Relaxed crystal structures

Y2Mg2Zn15 (R-3m), relaxed in r2SCAN:
{"group": "R-3m", "cell": {"a": 8.967, "c": 13.132}, "sites": [["Y", "6c", 0, 0, 0.3424], ["Mg", "6c", 0, 0, 0.1039], ["Zn", "9d", 0.5, 0, 0.5], ["Zn", "18f", 0.2963, 0, 0], ["Zn", "18h", 0.1615, 0.8385, 0.4849]]}

Ca2Mg2Zn15 (R-3m), relaxed in r2SCAN:
{"group": "R-3m", "cell": {"a": 9.07, "c": 13.144}, "sites": [["Ca", "6c", 0, 0, 0.3454], ["Mg", "6c", 0, 0, 0.1057], ["Zn", "9d", 0.5, 0, 0.5], ["Zn", "18f", 0.297, 0, 0], ["Zn", "18h", 0.1623, 0.8377, 0.4858]]}

Ca2Mg2Cu6Zn9 (R-3m), relaxed in r2SCAN:
{"group": "R-3m", "cell": {"a": 8.893, "c": 12.79}, "sites": [["Ca", "6c", 0, 0, 0.3574], ["Mg", "6c", 0, 0, 0.1081], ["Zn", "9d", 0.5, 0, 0.5], ["Zn", "18f", 0.3112, 0, 0], ["Cu", "18h", 0.1657, 0.8343, 0.4911]]}

Ca2Cu9Zn8 (R-3m), relaxed in r2SCAN:
{"group": "R-3m", "cell": {"a": 8.671, "c": 12.678}, "sites": [["Ca", "6c", 0, 0, 0.3428], ["Zn", "6c", 0, 0, 0.0982], ["Cu", "9d", 0.5, 0, 0.5], ["Cu", "18f", 0.2909, 0, 0], ["Zn", "18h", 0.17, 0.83, 0.4838]]}

K2Mg2Zn15 (R-3m), relaxed in r2SCAN:
{"group": "R-3m", "cell": {"a": 9.3, "c": 13.209}, "sites": [["K", "6c", 0, 0, 0.3505], ["Mg", "6c", 0, 0, 0.107], ["Zn", "9d", 0.5, 0, 0.5], ["Zn", "18f", 0.292, 0, 0], ["Zn", "18h", 0.1673, 0.8327, 0.4864]]}

Ca2Mg2Cu3Zn12 (R-3m), relaxed in r2SCAN:
{"group": "R-3m", "cell": {"a": 8.951, "c": 12.98}, "sites": [["Ca", "6c", 0, 0, 0.3477], ["Mg", "6c", 0, 0, 0.1078], ["Cu", "9d", 0.5, 0, 0.5], ["Zn", "18f", 0.2958, 0, 0], ["Zn", "18h", 0.1657, 0.8343, 0.4849]]}

Sr2Mg2Cu3Zn12 (R-3m), relaxed in r2SCAN:
{"group": "R-3m", "cell": {"a": 9.089, "c": 13.169}, "sites": [["Sr", "6c", 0, 0, 0.3479], ["Mg", "6c", 0, 0, 0.1063], ["Cu", "9d", 0.5, 0, 0.5], ["Zn", "18f", 0.2901, 0, 0], ["Zn", "18h", 0.1682, 0.8318, 0.4864]]}

Ca2Cu3Zn14 (R-3m), relaxed in r2SCAN:
{"group": "R-3m", "cell": {"a": 8.827, "c": 12.878}, "sites": [["Ca", "6c", 0, 0, 0.3417], ["Zn", "6c", 0, 0, 0.1027], ["Cu", "9d", 0.5, 0, 0.5], ["Zn", "18f", 0.2938, 0, 0], ["Zn", "18h", 0.1684, 0.8316, 0.4857]]}

Li2Ca2Cu3Zn12 (R-3m), relaxed in r2SCAN:
{"group": "R-3m", "cell": {"a": 8.913, "c": 12.738}, "sites": [["Ca", "6c", 0, 0, 0.3422], ["Li", "6c", 0, 0, 0.099], ["Cu", "9d", 0.5, 0, 0.5], ["Zn", "18f", 0.2959, 0, 0], ["Zn", "18h", 0.1686, 0.8314, 0.4874]]}
